Relaxed structures from a DFT study of these cases:
- a (001) superlattice of rock-salt MgO and BeO; 7 and 1 cation planes in turn, stress-free
- wurtzite BeO; stress-free

They can include metastable forms, forms that only their symmetry keeps from distorting, and reference structures, such as a clean host or a free molecule. Many lattices were held, and may come from another functional. Learned potentials proposed many of the starting structures, and made any amorphous part.

A crystal, started in the rock salt structure (BeMg7O8), loosely relaxed in PBEsol with the lattice free:
{"group": "Pmc2_1", "cell": {"a": 16.342, "b": 4.228, "c": 4.232}, "sites": [["Be", "2a", 0, 0.3342, 0.9306], ["Mg", "2b", 0.5, 0.2501, 0.998], ["Mg", "4c", 0.1162, 0.2417, 0.4945], ["Mg", "4c", 0.2427, 0.2511, 0.9978], ["Mg", "4c", 0.3716, 0.2498, 0.498], ["O", "2a", 0, 0.308, 0.557], ["O", "2b", 0.5, 0.2499, 0.498], ["O", "4c", 0.1127, 0.247, 0.0013], ["O", "4c", 0.2434, 0.2497, 0.4981], ["O", "4c", 0.3715, 0.2502, 0.998]]}

A crystal, started in the rock salt structure (BeMg7O8), relaxed in PBEsol with the lattice free:
{"group": "P2_1", "cell": {"a": 4.22, "b": 4.225, "c": 16.471, "beta": 90.35}, "sites": [["Be", "2a", 0.158, 0.928, 0.0121], ["Mg", "2a", 0.2427, 0.9995, 0.245], ["Mg", "2a", 0.2471, 0.5004, 0.3724], ["Mg", "2a", 0.2481, 0.4939, 0.1179], ["Mg", "2a", 0.2499, 0.0007, 0.5], ["Mg", "2a", 0.2533, 0.5009, 0.6276], ["Mg", "2a", 0.2551, 0.0015, 0.7557], ["Mg", "2a", 0.268, 0.502, 0.8826], ["O", "2a", 0.1927, 0.5599, 0.0002], ["O", "2a", 0.2443, 0.4999, 0.245], ["O", "2a", 0.2444, 0.0012, 0.112], ["O", "2a", 0.2467, 0.0004, 0.3723], ["O", "2a", 0.2501, 0.5007, 0.5], ["O", "2a", 0.2529, 0.0009, 0.6276], ["O", "2a", 0.2566, 0.5017, 0.7551], ["O", "2a", 0.2599, 0.0055, 0.8808]]}

A crystal, started in the rock salt structure (BeMg7O8), relaxed in r2SCAN+rVV10 with the lattice free:
{"group": "P2_1", "cell": {"a": 4.191, "b": 4.197, "c": 16.477, "beta": 90.51}, "sites": [["Be", "2a", 0.1512, 0.9228, 0.0162], ["Mg", "2a", 0.24, 0.9996, 0.2465], ["Mg", "2a", 0.2441, 0.4934, 0.1194], ["Mg", "2a", 0.2458, 0.5007, 0.3731], ["Mg", "2a", 0.2499, 0.001, 0.5], ["Mg", "2a", 0.2547, 0.5014, 0.627], ["Mg", "2a", 0.2578, 0.0023, 0.7543], ["Mg", "2a", 0.2723, 0.5047, 0.8813], ["O", "2a", 0.1935, 0.5597, 0.0004], ["O", "2a", 0.2398, 0.0001, 0.1132], ["O", "2a", 0.2417, 0.4999, 0.2462], ["O", "2a", 0.2454, 0.0007, 0.373], ["O", "2a", 0.2501, 0.501, 0.5], ["O", "2a", 0.2542, 0.0013, 0.6268], ["O", "2a", 0.2594, 0.5023, 0.7539], ["O", "2a", 0.2631, 0.0063, 0.8776]]}

A crystal, started in the rock salt structure (BeMg7O8), relaxed in LDA with the lattice free:
{"group": "Pmc2_1", "cell": {"a": 16.171, "b": 4.176, "c": 4.18}, "sites": [["Be", "2a", 0, 0.1678, 0.9338], ["Mg", "2b", 0.5, 0.2499, 0.0004], ["Mg", "4c", 0.1164, 0.2578, 0.4972], ["Mg", "4c", 0.2429, 0.249, 0.0003], ["Mg", "4c", 0.3717, 0.2502, 0.5004], ["O", "2a", 0, 0.1932, 0.5582], ["O", "2b", 0.5, 0.2501, 0.5004], ["O", "4c", 0.113, 0.2527, 0.0035], ["O", "4c", 0.2436, 0.2503, 0.5005], ["O", "4c", 0.3716, 0.2498, 0.0004]]}
